Relaxed structures: Ia-3 Lu2O3(100) on P41212 SiO2(001)

1 cell of Lu2O3(100) on 4 of SiO2(001), with [001] along [100]; the film is strained by −3.2% and −3.2% in the plane and +3.4% along its normal. The learned potential PET-MAD placed the film on the substrate, for up to three pairs of terminations. DFT then relaxed up to 6 Å on each side of the interface, with the rest of the substrate held and the rest of the film rigid, and the same atoms of each slab alone.

The strained slab of Ia-3 Lu2O3(100) alone (64 Lu and 96 O atoms), relaxed in r2SCAN+rVV10:
160
Lattice="9.9073 0 0 0 9.9073 0 0 0 38.4" pbc="T T F"
O 0.218 7.248 7.538
O 2.349 9.771 7.539
Lu 3.202 1.162 8.745
Lu 9.27 5.952 8.745
Lu 1.283 8.51 8.745
Lu 6.236 3.558 9.149
O 5.041 1.844 9.64
O 7.43 5.272 9.638
O 9.783 0.008 9.892
O 2.227 2.55 9.915
O 0.337 4.563 9.914
O 2.691 7.106 9.892
O 9.807 7.172 10.333
O 2.667 9.849 10.333
O 7.497 2.557 10.351
O 4.974 4.559 10.351
Lu 1.118 1.193 11.121
Lu 1.447 5.92 11.12
Lu 6.231 1.203 11.346
Lu 3.684 3.171 11.264
Lu 8.789 3.943 11.265
Lu 6.242 5.911 11.346
Lu 3.499 8.274 11.374
Lu 8.974 8.747 11.374
O 7.622 7.303 12.32
O 4.851 9.718 12.32
O 9.693 2.418 12.374
O 2.78 4.696 12.374
O 7.562 0.105 12.606
O 4.911 7.009 12.607
O 2.516 1.988 12.741
O 5.287 2.485 12.654
O 7.186 4.629 12.654
O 0.049 5.126 12.741
O 2.163 7.406 12.7
O 0.403 9.615 12.7
Lu 6.237 8.511 13.523
Lu 1.283 3.557 13.562
Lu 4.054 1.079 13.902
Lu 9.045 1.088 13.902
Lu 3.428 6.026 13.901
Lu 8.418 6.035 13.902
Lu 6.236 3.557 14.274
Lu 1.283 8.511 14.289
O 2.558 0.144 15.079
O 7.513 2.007 15.081
O 4.959 5.105 15.081
O 0.007 6.97 15.078
O 0.342 2.502 15.174
O 2.221 4.613 15.174
O 7.2 7.463 15.179
O 5.275 9.559 15.179
O 4.799 2.377 15.483
O 7.671 4.74 15.485
O 2.724 7.316 15.483
O 9.753 9.707 15.483
Lu 1.284 1.082 16.552
Lu 6.236 1.08 16.552
Lu 8.723 3.223 16.551
Lu 3.749 3.894 16.551
Lu 1.283 6.035 16.553
Lu 6.235 6.037 16.55
Lu 8.724 8.178 16.552
Lu 3.75 8.846 16.553
O 2.725 2.363 17.62
O 9.749 4.753 17.62
O 4.801 7.333 17.621
O 7.673 9.692 17.621
O 7.197 2.508 17.923
O 5.273 4.609 17.925
O 0.341 7.456 17.93
O 2.224 9.566 17.93
O 4.959 0.152 18.022
O 0.007 2.017 18.024
O 2.558 5.099 18.024
O 7.511 6.961 18.023
Lu 1.284 3.556 18.863
Lu 6.234 8.513 18.853
Lu 3.438 1.077 19.202
Lu 8.391 1.076 19.197
Lu 4.082 6.038 19.197
Lu 9.035 6.037 19.201
Lu 6.237 3.558 19.536
Lu 1.282 8.512 19.545
O 0.005 0.151 20.375
O 4.96 2.016 20.372
O 7.512 5.098 20.374
O 2.559 6.961 20.375
O 2.247 2.509 20.474
O 0.321 4.605 20.473
O 5.296 7.455 20.468
O 7.175 9.566 20.468
O 7.678 2.362 20.777
O 4.799 4.753 20.777
O 9.753 7.33 20.777
O 2.718 9.693 20.779
Lu 1.281 1.083 21.845
Lu 6.236 1.081 21.847
Lu 3.77 3.224 21.847
Lu 8.704 3.892 21.848
Lu 1.282 6.034 21.846
Lu 6.238 6.035 21.847
Lu 3.77 8.177 21.845
Lu 8.703 8.848 21.845
O 9.754 2.38 22.915
O 2.72 4.738 22.916
O 7.679 7.316 22.914
O 4.796 9.707 22.915
O 5.295 2.502 23.225
O 7.177 4.613 23.225
O 2.243 7.461 23.218
O 0.32 9.563 23.219
O 7.512 0.145 23.319
O 2.557 2.008 23.317
O 0.005 5.106 23.317
O 4.961 6.971 23.319
Lu 6.236 8.511 24.14
Lu 1.281 3.556 24.158
Lu 4.085 1.083 24.514
Lu 8.998 1.087 24.52
Lu 3.469 6.03 24.521
Lu 8.388 6.027 24.517
Lu 6.238 3.556 24.85
Lu 1.275 8.502 24.882
O 7.453 1.98 25.704
O 5.018 5.136 25.694
O 7.11 7.402 25.733
O 5.362 9.619 25.741
O 2.604 0.1 25.794
O 0.34 2.478 25.787
O 2.223 4.633 25.79
O 9.86 7.001 25.824
O 4.716 2.43 26.045
O 7.759 4.687 26.057
O 2.672 7.303 26.109
O 9.789 9.712 26.1
Lu 1.293 1.168 27.101
Lu 1.27 5.924 27.124
Lu 8.444 8.283 27.074
Lu 4.012 8.741 27.07
Lu 8.64 3.159 27.203
Lu 3.835 3.954 27.19
Lu 6.425 5.904 27.34
Lu 6.032 1.222 27.359
O 2.587 2.511 28.106
O 0.008 4.562 28.14
O 4.856 7.166 28.123
O 7.591 9.856 28.128
O 4.758 0.034 28.581
O 7.185 2.568 28.58
O 5.314 4.532 28.557
O 7.649 7.115 28.584
O 0.094 1.81 28.813
O 2.488 5.256 28.825
Lu 1.308 3.515 29.314
Lu 8.166 1.146 29.719
Lu 4.323 5.941 29.716
Lu 6.21 8.521 29.755
O 5.146 7.235 30.965
O 7.301 9.796 30.956

The interface (64 Lu, 184 O and 44 Si atoms), relaxed in r2SCAN+rVV10:
292
Lattice="9.9073 0 0 0 9.9073 0 0 0 56" pbc="T T F"
O 3.043 1.301 6.612
O 7.996 1.301 6.612
O 3.043 6.255 6.612
O 7.996 6.255 6.612
Si 1.907 0.943 7.538
Si 6.86 0.943 7.538
Si 1.907 5.896 7.538
Si 6.86 5.896 7.538
O 1.261 4.457 7.838
O 6.215 4.457 7.838
O 1.261 9.41 7.838
O 6.215 9.41 7.838
O 1.221 1.936 8.61
O 6.175 1.936 8.61
O 1.221 6.889 8.61
O 6.175 6.889 8.61
Si 1.504 3.454 9.085
Si 6.458 3.454 9.085
Si 1.504 8.407 9.085
Si 6.458 8.407 9.085
O 3.039 3.633 9.557
O 7.993 3.633 9.557
O 3.039 8.587 9.557
O 7.993 8.587 9.557
O 0.56 3.786 10.345
O 5.514 3.786 10.345
O 0.56 8.74 10.345
O 5.514 8.74 10.345
Si 3.986 3.989 10.813
Si 8.94 3.989 10.813
Si 3.986 8.943 10.813
Si 8.94 8.943 10.813
O 3.769 0.571 11.256
O 8.722 0.571 11.256
O 3.769 5.525 11.256
O 8.722 5.525 11.256
O 3.651 3.046 12.077
O 8.605 3.046 12.077
O 3.651 7.999 12.077
O 8.605 7.999 12.077
Si 3.441 1.513 12.527
Si 8.395 1.513 12.527
Si 3.441 6.466 12.527
Si 8.395 6.466 12.527
O 1.908 1.303 12.977
O 6.862 1.303 12.977
O 1.908 6.256 12.977
O 6.862 6.256 12.977
O 4.385 1.174 13.791
O 9.338 1.174 13.791
O 4.385 6.128 13.791
O 9.338 6.128 13.791
Si 0.964 0.964 14.241
Si 5.918 0.964 14.241
Si 0.964 5.918 14.241
Si 5.918 5.918 14.241
O 1.174 4.385 14.691
O 6.128 4.385 14.691
O 1.174 9.338 14.691
O 6.128 9.338 14.691
O 1.303 1.908 15.505
O 6.256 1.908 15.505
O 1.303 6.862 15.505
O 6.256 6.862 15.505
Si 1.513 3.441 15.955
Si 6.466 3.441 15.955
Si 1.513 8.395 15.955
Si 6.466 8.395 15.955
O 3.046 3.651 16.404
O 7.999 3.651 16.404
O 3.046 8.605 16.404
O 7.999 8.605 16.404
O 0.569 3.779 17.218
O 5.523 3.779 17.218
O 0.569 8.733 17.218
O 5.523 8.733 17.218
Si 3.989 3.989 17.668
Si 8.943 3.989 17.668
Si 3.989 8.943 17.668
Si 8.943 8.943 17.668
O 3.779 0.569 18.118
O 8.733 0.569 18.118
O 3.779 5.523 18.118
O 8.733 5.523 18.118
O 3.651 3.046 18.932
O 8.605 3.046 18.932
O 3.651 7.999 18.932
O 8.605 7.999 18.932
Si 3.441 1.513 19.382
Si 8.395 1.513 19.382
Si 3.441 6.466 19.382
Si 8.395 6.466 19.382
O 6.835 1.431 19.743
O 1.882 6.271 19.748
O 6.86 6.247 19.856
O 1.943 1.234 19.951
O 4.414 1.146 20.631
O 9.344 1.093 20.641
O 4.348 6.097 20.648
O 9.327 6.206 20.66
Si 5.969 0.964 21.011
Si 0.961 5.954 21.028
Si 5.885 5.96 21.111
Si 0.954 0.911 21.204
O 6.419 9.354 21.308
O 1.068 4.376 21.381
O 6.085 4.434 21.608
O 1.228 9.376 21.883
O 6.29 1.903 22.296
O 1.436 6.809 22.294
O 6.107 6.959 22.349
O 1.198 1.976 22.412
Si 1.388 3.539 22.703
Si 6.423 8.514 22.698
Si 6.477 3.417 22.779
O 2.994 3.803 23.01
Si 1.48 8.246 23.046
O 7.96 3.664 23.305
O 7.852 8.562 23.416
O 5.284 9.231 23.572
O 8.818 6.125 23.713
O 2.906 8.331 23.763
O 0.532 4.016 23.99
O 5.426 3.632 24.055
Si 8.918 4.603 24.229
O 0.352 8.284 24.201
Si 3.875 3.45 24.272
Si 8.768 7.634 24.396
Si 4.225 8.646 24.666
O 3.18 2.951 25.536
O 4.937 7.478 25.52
O 8.544 4.462 25.777
O 3.871 9.795 25.767
O 8.249 7.523 25.886
Lu 7.175 5.991 26.956
Lu 3.04 1.416 27.055
Lu 9.846 3.738 27.414
Lu 4.903 8.59 27.401
O 1.27 2.007 28.003
O 6.001 4.712 28.179
O 6.321 0.128 28.261
O 4.028 2.643 28.337
O 8.641 5.387 28.276
O 3.547 7.198 28.315
O 6.341 7.338 28.459
O 3.596 9.9 28.595
O 8.658 2.634 28.665
O 1.288 4.732 28.651
Lu 4.874 5.99 29.422
Lu 5.105 1.29 29.533
Lu 2.53 3.335 29.6
Lu 7.399 4.036 29.583
Lu 0.041 1.343 29.661
Lu 7.234 8.843 29.681
Lu 0.055 5.985 29.772
Lu 2.737 8.377 29.788
O 6.457 2.51 30.735
O 3.505 4.824 30.708
O 8.532 7.411 30.685
O 1.415 9.844 30.676
O 8.608 0.219 30.915
O 0.975 2.611 31.004
O 1.36 7.148 31.026
O 5.894 9.68 31.039
O 3.729 2.105 31.106
O 8.974 4.71 31.053
O 6.217 5.244 31.056
O 4.122 7.513 31.05
Lu 4.985 3.666 31.907
Lu 0.011 8.637 31.883
Lu 7.136 1.19 32.247
Lu 2.205 1.196 32.26
Lu 2.854 6.13 32.262
Lu 7.751 6.132 32.255
Lu 0.027 3.659 32.641
Lu 4.991 8.612 32.646
O 3.709 0.248 33.435
O 8.662 2.111 33.437
O 1.308 5.208 33.437
O 6.261 7.073 33.434
O 5.925 2.605 33.53
O 4.046 4.716 33.53
O 8.974 7.566 33.535
O 0.993 9.662 33.535
O 1.468 2.48 33.839
O 8.503 4.843 33.841
O 3.543 7.419 33.839
O 6.422 9.81 33.839
Lu 0.032 1.184 34.907
Lu 4.983 1.185 34.908
Lu 7.451 3.327 34.907
Lu 2.518 3.998 34.907
Lu 0.033 6.14 34.907
Lu 4.985 6.138 34.909
Lu 7.451 8.281 34.908
Lu 2.517 8.95 34.909
O 3.542 2.466 35.976
O 6.426 4.856 35.976
O 1.467 7.437 35.977
O 8.502 9.795 35.977
O 8.978 2.611 36.279
O 0.994 4.713 36.281
O 5.926 7.559 36.286
O 4.044 9.67 36.286
O 1.309 0.255 36.378
O 6.26 2.12 36.38
O 3.709 5.202 36.38
O 8.664 7.065 36.379
Lu 4.983 3.66 37.219
Lu 0.033 8.616 37.209
Lu 2.83 1.18 37.558
Lu 7.784 1.18 37.553
Lu 2.185 6.142 37.553
Lu 7.14 6.141 37.557
Lu 0.03 3.661 37.892
Lu 4.985 8.615 37.901
O 6.262 0.255 38.731
O 1.307 2.12 38.728
O 8.663 5.201 38.73
O 3.708 7.064 38.732
O 4.021 2.613 38.83
O 5.946 4.708 38.829
O 0.971 7.559 38.824
O 9 9.67 38.824
O 8.497 2.466 39.133
O 1.468 4.857 39.133
O 6.422 7.434 39.134
O 3.55 9.797 39.135
Lu 0.031 1.184 40.203
Lu 4.986 1.186 40.201
Lu 2.498 3.328 40.203
Lu 7.471 3.996 40.204
Lu 0.03 6.139 40.203
Lu 4.986 6.137 40.202
Lu 2.498 8.28 40.202
Lu 7.472 8.951 40.201
O 6.42 2.483 41.271
O 3.548 4.842 41.272
O 8.496 7.42 41.27
O 1.472 9.81 41.271
O 0.973 2.606 41.581
O 8.997 4.716 41.581
O 4.024 7.565 41.574
O 5.948 9.667 41.575
O 8.663 0.248 41.675
O 3.71 2.111 41.673
O 6.262 5.209 41.673
O 1.307 7.074 41.675
Lu 4.986 3.66 42.514
Lu 0.032 8.614 42.496
Lu 2.183 1.187 42.869
Lu 7.177 1.19 42.877
Lu 2.799 6.133 42.877
Lu 7.787 6.13 42.873
Lu 0.03 3.659 43.206
Lu 4.992 8.606 43.239
O 1.25 5.239 44.05
O 8.722 2.083 44.06
O 5.928 2.581 44.143
O 4.045 4.737 44.146
O 9.065 7.506 44.089
O 0.905 9.723 44.097
O 3.664 0.203 44.15
O 6.314 7.104 44.18
O 1.551 2.534 44.401
O 8.416 4.791 44.413
O 3.595 7.406 44.465
O 6.385 9.815 44.456
Lu 7.731 8.387 45.43
Lu 2.255 8.845 45.426
Lu 4.975 1.271 45.457
Lu 2.432 4.057 45.546
Lu 4.997 6.027 45.48
Lu 7.535 3.262 45.559
Lu 0.236 1.325 45.715
Lu 9.75 6.008 45.696
O 8.584 0.052 46.485
O 3.68 2.614 46.462
O 6.259 4.665 46.496
O 1.411 7.269 46.479
O 1.509 0.137 46.937
O 8.99 2.671 46.936
O 0.954 4.635 46.913
O 8.526 7.218 46.94
O 6.173 1.913 47.169
O 3.779 5.36 47.181
Lu 4.959 3.618 47.67
Lu 8.009 1.249 48.075
Lu 1.945 6.045 48.072
Lu 0.057 8.624 48.111
O 1.122 7.339 49.321
O 8.874 9.899 49.312

The interface (64 Lu, 184 O and 44 Si atoms), relaxed in r2SCAN+rVV10:
292
Lattice="9.9073 0 0 0 9.9073 0 0 0 56" pbc="T T F"
O 4.165 1.311 6.726
O 9.119 1.311 6.726
O 4.165 6.264 6.726
O 9.119 6.264 6.726
Si 0.475 0.944 7.471
Si 5.429 0.944 7.471
Si 0.475 5.897 7.471
Si 5.429 5.897 7.471
O 1.103 4.433 7.638
O 6.056 4.433 7.638
O 1.103 9.386 7.638
O 6.056 9.386 7.638
O 1.343 1.916 8.407
O 6.297 1.916 8.407
O 1.343 6.87 8.407
O 6.297 6.87 8.407
Si 1.529 3.457 8.857
Si 6.483 3.457 8.857
Si 1.529 8.41 8.857
Si 6.483 8.41 8.857
O 3.064 3.669 9.294
O 8.017 3.669 9.294
O 3.064 8.622 9.294
O 8.017 8.622 9.294
O 0.587 3.775 10.136
O 5.54 3.775 10.136
O 0.587 8.728 10.136
O 5.54 8.728 10.136
Si 4 3.99 10.569
Si 8.954 3.99 10.569
Si 4 8.944 10.569
Si 8.954 8.944 10.569
O 3.791 0.576 11.007
O 8.744 0.576 11.007
O 3.791 5.53 11.007
O 8.744 5.53 11.007
O 3.651 3.046 11.827
O 8.605 3.046 11.827
O 3.651 7.999 11.827
O 8.605 7.999 11.827
Si 3.441 1.513 12.277
Si 8.395 1.513 12.277
Si 3.441 6.466 12.277
Si 8.395 6.466 12.277
O 1.908 1.303 12.727
O 6.862 1.303 12.727
O 1.908 6.256 12.727
O 6.862 6.256 12.727
O 4.385 1.174 13.541
O 9.338 1.174 13.541
O 4.385 6.128 13.541
O 9.338 6.128 13.541
Si 0.964 0.964 13.991
Si 5.918 0.964 13.991
Si 0.964 5.918 13.991
Si 5.918 5.918 13.991
O 1.174 4.385 14.441
O 6.128 4.385 14.441
O 1.174 9.338 14.441
O 6.128 9.338 14.441
O 1.303 1.908 15.255
O 6.256 1.908 15.255
O 1.303 6.862 15.255
O 6.256 6.862 15.255
Si 1.513 3.441 15.704
Si 6.466 3.441 15.704
Si 1.513 8.395 15.704
Si 6.466 8.395 15.704
O 3.046 3.651 16.154
O 7.999 3.651 16.154
O 3.046 8.605 16.154
O 7.999 8.605 16.154
O 0.569 3.779 16.968
O 5.523 3.779 16.968
O 0.569 8.733 16.968
O 5.523 8.733 16.968
Si 3.989 3.989 17.418
Si 8.943 3.989 17.418
Si 3.989 8.943 17.418
Si 8.943 8.943 17.418
O 3.779 0.569 17.868
O 8.733 0.569 17.868
O 3.779 5.523 17.868
O 8.733 5.523 17.868
O 3.651 3.046 18.682
O 8.605 3.046 18.682
O 3.651 7.999 18.682
O 8.605 7.999 18.682
Si 3.441 1.513 19.132
Si 8.395 1.513 19.132
Si 3.441 6.466 19.132
Si 8.395 6.466 19.132
O 6.843 1.244 19.445
O 1.926 1.092 19.628
O 1.918 6.196 19.592
O 6.864 6.311 19.581
O 4.385 1.227 20.391
O 9.326 1.314 20.426
O 4.4 6.153 20.397
O 9.373 6.159 20.402
Si 5.928 0.936 20.739
Si 0.94 1.141 20.903
Si 0.997 6.007 20.91
Si 5.939 5.951 20.861
O 6.07 9.284 21.116
O 6.212 4.409 21.216
O 1.248 4.62 21.658
O 0.65 9.633 21.807
O 6.435 1.855 21.934
O 1.537 2.121 21.982
O 1.433 7.147 21.982
O 6.285 6.911 22.126
Si 6.593 3.395 22.423
Si 6.441 8.485 22.475
Si 1.591 3.526 22.808
O 8.144 3.565 22.802
Si 1.568 8.52 22.753
O 8.019 8.807 22.789
O 3.039 9.012 22.998
Si 9.297 9.644 23.209
O 3.051 3.705 23.418
O 9.112 1.233 23.588
O 5.589 3.632 23.635
O 4.206 1.347 23.741
O 5.523 8.957 23.696
O 0.502 3.474 23.98
O 0.491 8.709 23.97
Si 8.909 2.838 24.064
Si 4.1 9.676 24.108
Si 4.249 2.916 24.238
O 8.113 2.923 25.384
O 3.651 9.416 25.595
O 4.249 3.088 25.799
Lu 4.578 4.938 27.134
Lu 4.786 0.824 27.188
Lu 7.689 3.35 27.425
Lu 2.441 8.364 27.422
O 4.035 6.839 27.815
O 6.208 9.559 27.796
O 5.904 2.254 28.13
O 9.067 4.687 28.165
O 1.084 9.768 28.15
O 6.266 4.842 28.292
O 3.437 4.122 28.502
O 3.721 9.583 28.547
O 8.679 2.031 28.613
O 1.354 7.083 28.589
O 7.814 7.927 28.869
Lu 5.406 8.092 29.246
Lu 7.211 0.758 29.425
Lu 7.896 5.934 29.48
Lu 9.806 8.432 29.454
Lu 2.767 5.893 29.63
Lu 2.231 0.696 29.731
Lu 9.882 3.436 29.655
Lu 5.099 3.38 29.785
O 3.795 1.881 30.627
O 1.345 4.776 30.685
O 6.319 6.663 30.669
O 8.672 9.833 30.717
O 5.942 9.46 30.84
O 1.049 2.041 30.931
O 6.512 2.286 30.942
O 8.529 4.315 30.946
O 3.685 7.371 30.854
O 9.128 7.032 31.02
O 1.445 9.195 30.971
O 4.045 4.621 31.128
Lu 7.522 8.253 31.782
Lu 2.553 3.317 31.88
Lu 0.071 0.526 32.229
Lu 5.087 1.089 32.172
Lu 0.062 5.512 32.224
Lu 5.032 6.135 32.215
Lu 2.581 8.248 32.52
Lu 7.515 3.311 32.56
O 9.071 2.038 33.371
O 5.974 4.592 33.371
O 1.027 6.992 33.369
O 4.109 9.544 33.368
O 3.616 2.35 33.469
O 1.52 4.276 33.469
O 6.466 7.329 33.464
O 8.577 9.208 33.464
O 6.339 1.879 33.775
O 8.702 4.752 33.773
O 3.763 6.827 33.773
O 1.372 9.705 33.773
Lu 2.901 0.827 34.843
Lu 7.856 0.827 34.841
Lu 0.091 3.315 34.842
Lu 5.042 3.316 34.841
Lu 2.233 5.801 34.843
Lu 7.184 5.801 34.841
Lu 0.09 8.266 34.842
Lu 5.044 8.268 34.843
O 1.387 1.877 35.911
O 3.745 4.75 35.911
O 8.716 6.825 35.91
O 6.326 9.709 35.911
O 8.571 2.353 36.214
O 6.469 4.277 36.215
O 1.512 7.327 36.22
O 3.623 9.209 36.22
O 4.117 2.04 36.313
O 1.02 4.592 36.312
O 5.98 6.992 36.314
O 9.062 9.543 36.314
Lu 2.566 3.316 37.143
Lu 7.522 8.266 37.153
Lu 5.042 0.516 37.491
Lu 0.095 1.159 37.487
Lu 5.041 5.468 37.487
Lu 0.095 6.113 37.492
Lu 7.521 3.314 37.826
Lu 2.567 8.268 37.836
O 5.981 2.038 38.664
O 9.063 4.59 38.663
O 4.118 6.991 38.666
O 1.02 9.545 38.666
O 1.512 2.376 38.758
O 3.623 4.254 38.759
O 8.569 7.304 38.764
O 6.474 9.229 38.763
O 8.717 1.873 39.068
O 6.326 4.752 39.068
O 1.385 6.833 39.069
O 3.748 9.705 39.068
Lu 2.231 0.848 40.136
Lu 7.186 0.847 40.138
Lu 0.091 3.314 40.138
Lu 5.044 3.313 40.137
Lu 2.902 5.781 40.136
Lu 7.855 5.781 40.137
Lu 0.089 8.27 40.135
Lu 5.045 8.269 40.136
O 3.763 1.872 41.205
O 1.372 4.755 41.205
O 6.341 6.831 41.206
O 8.699 9.704 41.205
O 6.466 2.373 41.515
O 8.577 4.256 41.515
O 3.617 7.307 41.508
O 1.516 9.231 41.51
O 1.027 2.039 41.609
O 4.108 4.59 41.609
O 9.071 6.993 41.607
O 5.973 9.545 41.607
Lu 2.555 3.339 42.498
Lu 7.52 8.257 42.46
Lu 0.053 0.597 42.804
Lu 5.024 1.139 42.772
Lu 0.105 5.438 42.798
Lu 5.057 6.075 42.809
Lu 2.621 8.277 43.118
Lu 7.484 3.375 43.197
O 1.07 6.993 43.88
O 3.671 2.402 44.05
O 5.904 4.591 44.046
O 9.045 2.116 44.066
O 1.459 4.217 44.135
O 6.475 7.295 44.102
O 8.553 9.266 44.106
O 4.133 9.518 44.122
O 6.282 1.839 44.259
O 8.719 4.908 44.341
O 1.37 9.714 44.325
O 3.757 6.788 44.359
Lu 0.154 8.211 45.207
Lu 2.9 0.99 45.327
Lu 7.698 0.897 45.404
Lu 2.342 5.629 45.488
Lu 5.127 8.091 45.483
Lu 7.172 5.651 45.575
Lu 5.196 3.194 45.672
Lu 9.605 3.343 45.815
O 7.304 3.633 46.224
O 1.351 1.893 46.459
O 3.766 4.528 46.525
O 6.476 9.463 46.454
O 8.756 6.987 46.557
O 1.706 7.551 46.61
O 4.078 1.781 46.873
O 8.783 1.489 47.048
O 6.026 6.86 47.008
O 0.932 4.758 47.117
Lu 2.552 3.092 47.731
Lu 7.438 8.217 47.73
Lu 0.439 6.718 47.933
Lu 0.405 0.769 48.173
O 9.456 8.603 48.622
O 1.486 2.1 49.215

The strained slab of Ia-3 Lu2O3(100) alone (64 Lu and 96 O atoms), relaxed in r2SCAN+rVV10:
160
Lattice="9.9073 0 0 0 9.9073 0 0 0 38.4" pbc="T T F"
O 3.601 9.525 7.581
O 5.546 2.994 8.227
Lu 4.678 0.924 8.635
Lu 4.688 4.911 8.846
Lu 7.578 3.431 9.02
Lu 2.55 8.498 9.047
O 4.168 6.853 9.636
O 6.194 0.176 9.712
O 8.966 4.761 9.752
O 1.04 9.814 9.878
O 3.431 4.086 10.137
O 6.26 4.644 10.197
O 8.465 2.196 10.306
O 1.365 7.091 10.251
O 3.741 9.681 10.303
O 7.716 7.99 10.548
Lu 5.402 8.269 10.94
Lu 9.828 8.408 11.09
Lu 7.825 5.973 11.186
Lu 7.303 0.793 11.328
Lu 9.855 3.527 11.278
Lu 2.781 5.972 11.267
Lu 2.202 0.705 11.418
Lu 4.968 3.403 11.538
O 3.734 1.903 12.381
O 1.342 4.811 12.355
O 6.279 6.727 12.375
O 8.729 9.774 12.452
O 0.967 2.094 12.588
O 6.457 2.341 12.625
O 8.525 4.336 12.629
O 3.644 7.383 12.597
O 9.097 7.02 12.681
O 1.426 9.212 12.68
O 5.971 9.504 12.658
O 4.034 4.621 12.835
Lu 7.522 8.246 13.509
Lu 2.484 3.336 13.578
Lu 0.074 0.558 13.941
Lu 5.046 1.118 13.908
Lu 0.051 5.535 13.907
Lu 5.002 6.179 13.915
Lu 2.551 8.272 14.223
Lu 7.491 3.356 14.26
O 9.041 2.067 15.081
O 5.943 4.621 15.081
O 0.997 7.021 15.079
O 4.078 9.573 15.078
O 3.585 2.379 15.179
O 1.489 4.305 15.178
O 6.435 7.359 15.173
O 8.546 9.237 15.174
O 6.308 1.909 15.484
O 8.671 4.781 15.483
O 3.732 6.856 15.483
O 1.341 9.734 15.483
Lu 2.87 0.856 16.552
Lu 7.825 0.856 16.551
Lu 0.06 3.344 16.551
Lu 5.012 3.345 16.55
Lu 2.202 5.83 16.553
Lu 7.154 5.83 16.551
Lu 0.059 8.296 16.552
Lu 5.013 8.297 16.553
O 1.356 1.907 17.621
O 3.715 4.779 17.62
O 8.685 6.855 17.62
O 6.295 9.738 17.62
O 8.54 2.383 17.923
O 6.439 4.307 17.925
O 1.481 7.356 17.93
O 3.592 9.239 17.93
O 4.087 2.069 18.022
O 0.989 4.621 18.022
O 5.95 7.022 18.024
O 9.031 9.573 18.024
Lu 2.535 3.345 18.853
Lu 7.492 8.296 18.863
Lu 5.011 0.545 19.201
Lu 0.064 1.189 19.197
Lu 5.01 5.498 19.196
Lu 0.064 6.142 19.202
Lu 7.49 3.343 19.536
Lu 2.536 8.298 19.545
O 5.95 2.068 20.373
O 9.032 4.62 20.372
O 4.087 7.021 20.375
O 0.99 9.575 20.375
O 1.482 2.405 20.468
O 3.592 4.284 20.468
O 8.539 7.333 20.473
O 6.443 9.259 20.473
O 8.686 1.902 20.777
O 6.295 4.781 20.777
O 1.355 6.862 20.779
O 3.718 9.734 20.777
Lu 2.2 0.877 21.845
Lu 7.155 0.876 21.848
Lu 0.06 3.344 21.847
Lu 5.013 3.342 21.847
Lu 2.871 5.81 21.845
Lu 7.824 5.81 21.847
Lu 0.058 8.299 21.845
Lu 5.014 8.298 21.846
O 3.732 1.901 22.914
O 1.341 4.784 22.915
O 6.31 6.86 22.916
O 8.668 9.733 22.915
O 6.435 2.402 23.224
O 8.546 4.285 23.225
O 3.587 7.337 23.218
O 1.485 9.26 23.219
O 0.996 2.068 23.319
O 4.077 4.619 23.319
O 9.04 7.022 23.317
O 5.942 9.575 23.317
Lu 2.524 3.369 24.207
Lu 7.489 8.287 24.17
Lu 0.022 0.626 24.513
Lu 4.993 1.168 24.481
Lu 0.074 5.467 24.508
Lu 5.026 6.105 24.519
Lu 2.59 8.307 24.828
Lu 7.453 3.404 24.907
O 1.04 7.022 25.59
O 9.014 2.145 25.776
O 3.64 2.432 25.759
O 1.429 4.247 25.845
O 5.874 4.621 25.755
O 6.445 7.325 25.812
O 8.522 9.295 25.816
O 4.102 9.547 25.831
O 6.251 1.868 25.969
O 1.339 9.743 26.034
O 8.688 4.937 26.05
O 3.726 6.817 26.069
Lu 0.123 8.241 26.916
Lu 2.869 1.019 27.037
Lu 7.667 0.926 27.114
Lu 2.311 5.658 27.197
Lu 5.096 8.12 27.192
Lu 7.142 5.68 27.285
Lu 5.165 3.223 27.382
Lu 9.575 3.372 27.525
O 7.273 3.662 27.934
O 1.321 1.923 28.168
O 3.735 4.557 28.234
O 6.445 9.492 28.164
O 8.726 7.017 28.267
O 1.676 7.58 28.32
O 4.047 1.81 28.582
O 5.995 6.889 28.718
O 8.752 1.518 28.758
O 0.901 4.787 28.826
Lu 2.521 3.121 29.441
Lu 7.407 8.246 29.439
Lu 0.408 6.747 29.643
Lu 0.374 0.798 29.882
O 9.425 8.632 30.332
O 1.455 2.129 30.925
